Relaxed surfaces of Cu10Pd5Sn3 (I4mm)

Miller indices refer to the conventional cell with roughly a = 3.8 Å, c = 35.1 Å. A slab's termination, or an adsorbate's site, needn't be the most stable one. Unless it was free, the lattice is the bulk crystal's, which may come from another functional.

A (001) slab (10 Cu, 5 Pd and 3 Sn atoms), relaxed in RPBE with the first 10 atoms held:
18
Lattice="3.9027 0 0 0 3.9027 0 0 0 30.0843" pbc="T T F"
Sn 0 0 11.535
Pd 1.951 1.951 11.454
Cu 1.951 0 13.533
Cu 0 1.951 13.533
Cu 0 0 15.33
Pd 1.951 1.951 15.304
Cu 1.951 0 17.08
Cu 0 1.951 17.08
Pd 0 0 18.842
Cu 1.951 1.951 18.857
Sn 0 0 7.229
Pd 1.951 1.951 7.621
Cu 1.951 0 9.473
Cu 0 1.951 9.473
Cu 1.951 0 20.622
Cu 0 1.951 20.622
Pd 1.951 1.951 22.541
Sn 0 0 22.736

A (001) slab with H added as an adsorbate (20 Cu, 1 H, 10 Pd and 6 Sn atoms), relaxed in RPBE with the first 28 atoms held:
37
Lattice="3.9027 3.9027 0 -3.9027 3.9027 0 0 0 30.0843" pbc="T T F"
Sn 0 0 5.979
Sn 0 3.903 5.979
Pd -1.951 1.951 6.371
Pd 1.951 1.951 6.371
Cu 0 1.951 8.223
Cu -1.951 3.903 8.223
Cu 1.951 3.903 8.223
Cu 0 5.854 8.223
Pd -1.951 1.951 10.204
Pd 1.951 1.951 10.204
Sn 0 0 10.285
Sn 0 3.903 10.285
Cu 0 1.951 12.283
Cu -1.951 3.903 12.283
Cu 1.951 3.903 12.283
Cu 0 5.854 12.283
Cu 0 0 14.08
Pd -1.951 1.951 14.054
Pd 1.951 1.951 14.054
Cu 0 3.903 14.08
Cu 0 1.951 15.83
Cu -1.951 3.903 15.83
Cu 1.951 3.903 15.83
Cu 0 5.854 15.83
Pd 0 0 17.592
Cu -1.951 1.951 17.607
Cu 1.951 1.951 17.607
Pd 0 3.903 17.592
Cu 0.043 1.945 19.394
Cu -1.958 3.945 19.394
Cu 1.964 3.866 19.367
Cu -0.037 5.866 19.367
Pd 1.878 5.781 21.253
Sn -0.066 3.837 21.457
Pd 2.258 2.258 21.562
Sn 0.293 0.293 21.659
H 1.573 1.573 22.942

A (001) slab with H added as an adsorbate (20 Cu, 1 H, 10 Pd and 6 Sn atoms), relaxed in RPBE with the first 28 atoms held:
37
Lattice="3.9027 3.9027 0 -3.9027 3.9027 0 0 0 30.0843" pbc="T T F"
Sn 0 0 5.979
Sn 0 3.903 5.979
Pd -1.951 1.951 6.371
Pd 1.951 1.951 6.371
Cu 0 1.951 8.223
Cu -1.951 3.903 8.223
Cu 1.951 3.903 8.223
Cu 0 5.854 8.223
Pd -1.951 1.951 10.204
Pd 1.951 1.951 10.204
Sn 0 0 10.285
Sn 0 3.903 10.285
Cu 0 1.951 12.283
Cu -1.951 3.903 12.283
Cu 1.951 3.903 12.283
Cu 0 5.854 12.283
Cu 0 0 14.08
Pd -1.951 1.951 14.054
Pd 1.951 1.951 14.054
Cu 0 3.903 14.08
Cu 0 1.951 15.83
Cu -1.951 3.903 15.83
Cu 1.951 3.903 15.83
Cu 0 5.854 15.83
Pd 0 0 17.592
Cu -1.951 1.951 17.607
Cu 1.951 1.951 17.607
Pd 0 3.903 17.592
Cu 0.057 1.951 19.376
Cu 1.951 3.846 19.376
Cu -1.951 3.96 19.376
Cu -0.057 5.854 19.376
Pd -1.951 1.951 21.175
Sn 0 0 21.487
Sn 0 3.903 21.487
Pd 1.951 1.951 21.6
H 1.951 1.951 23.206

A (001) slab with H added as an adsorbate (20 Cu, 1 H, 10 Pd and 6 Sn atoms), relaxed in RPBE with the first 28 atoms held:
37
Lattice="3.9027 3.9027 0 -3.9027 3.9027 0 0 0 30.0843" pbc="T T F"
Sn 0 0 6.098
Sn 0 3.903 6.098
Pd -1.951 1.951 6.293
Pd 1.951 1.951 6.293
Cu 0 1.951 8.212
Cu -1.951 3.903 8.212
Cu 1.951 3.903 8.212
Cu 0 5.854 8.212
Pd 0 0 9.992
Cu -1.951 1.951 9.977
Cu 1.951 1.951 9.977
Pd 0 3.903 9.992
Cu 0 1.951 11.754
Cu -1.951 3.903 11.754
Cu 1.951 3.903 11.754
Cu 0 5.854 11.754
Cu 0 0 13.504
Pd -1.951 1.951 13.53
Pd 1.951 1.951 13.53
Cu 0 3.903 13.504
Cu 0 1.951 15.301
Cu -1.951 3.903 15.301
Cu 1.951 3.903 15.301
Cu 0 5.854 15.301
Sn 0 0 17.299
Sn 0 3.903 17.299
Pd -1.951 1.951 17.38
Pd 1.951 1.951 17.38
Cu 0.029 1.953 19.335
Cu -1.949 3.932 19.335
Cu 1.982 3.883 19.402
Cu -0.019 5.885 19.402
Pd -1.859 2.043 21.18
Pd 1.777 1.777 21.376
Sn 0.095 3.998 21.518
Sn 3.738 3.738 21.763
H 2.375 2.375 22.824

A (001) slab (20 Cu, 10 Pd and 6 Sn atoms), relaxed in RPBE with the first 28 atoms held:
36
Lattice="3.9027 3.9027 0 -3.9027 3.9027 0 0 0 30.0843" pbc="T T F"
Sn 0 0 5.979
Sn 0 3.903 5.979
Pd -1.951 1.951 6.371
Pd 1.951 1.951 6.371
Cu 0 1.951 8.223
Cu -1.951 3.903 8.223
Cu 1.951 3.903 8.223
Cu 0 5.854 8.223
Pd -1.951 1.951 10.204
Pd 1.951 1.951 10.204
Sn 0 0 10.285
Sn 0 3.903 10.285
Cu 0 1.951 12.283
Cu -1.951 3.903 12.283
Cu 1.951 3.903 12.283
Cu 0 5.854 12.283
Cu 0 0 14.08
Pd -1.951 1.951 14.054
Pd 1.951 1.951 14.054
Cu 0 3.903 14.08
Cu 0 1.951 15.83
Cu -1.951 3.903 15.83
Cu 1.951 3.903 15.83
Cu 0 5.854 15.83
Pd 0 0 17.592
Cu -1.951 1.951 17.607
Cu 1.951 1.951 17.607
Pd 0 3.903 17.592
Cu 0.002 1.953 19.397
Cu -1.95 3.904 19.397
Cu 1.951 3.904 19.361
Cu 0.001 5.854 19.361
Pd 2.124 2.124 21.363
Pd 1.782 5.685 21.357
Sn 0.158 0.158 21.52
Sn -0.154 3.749 21.515
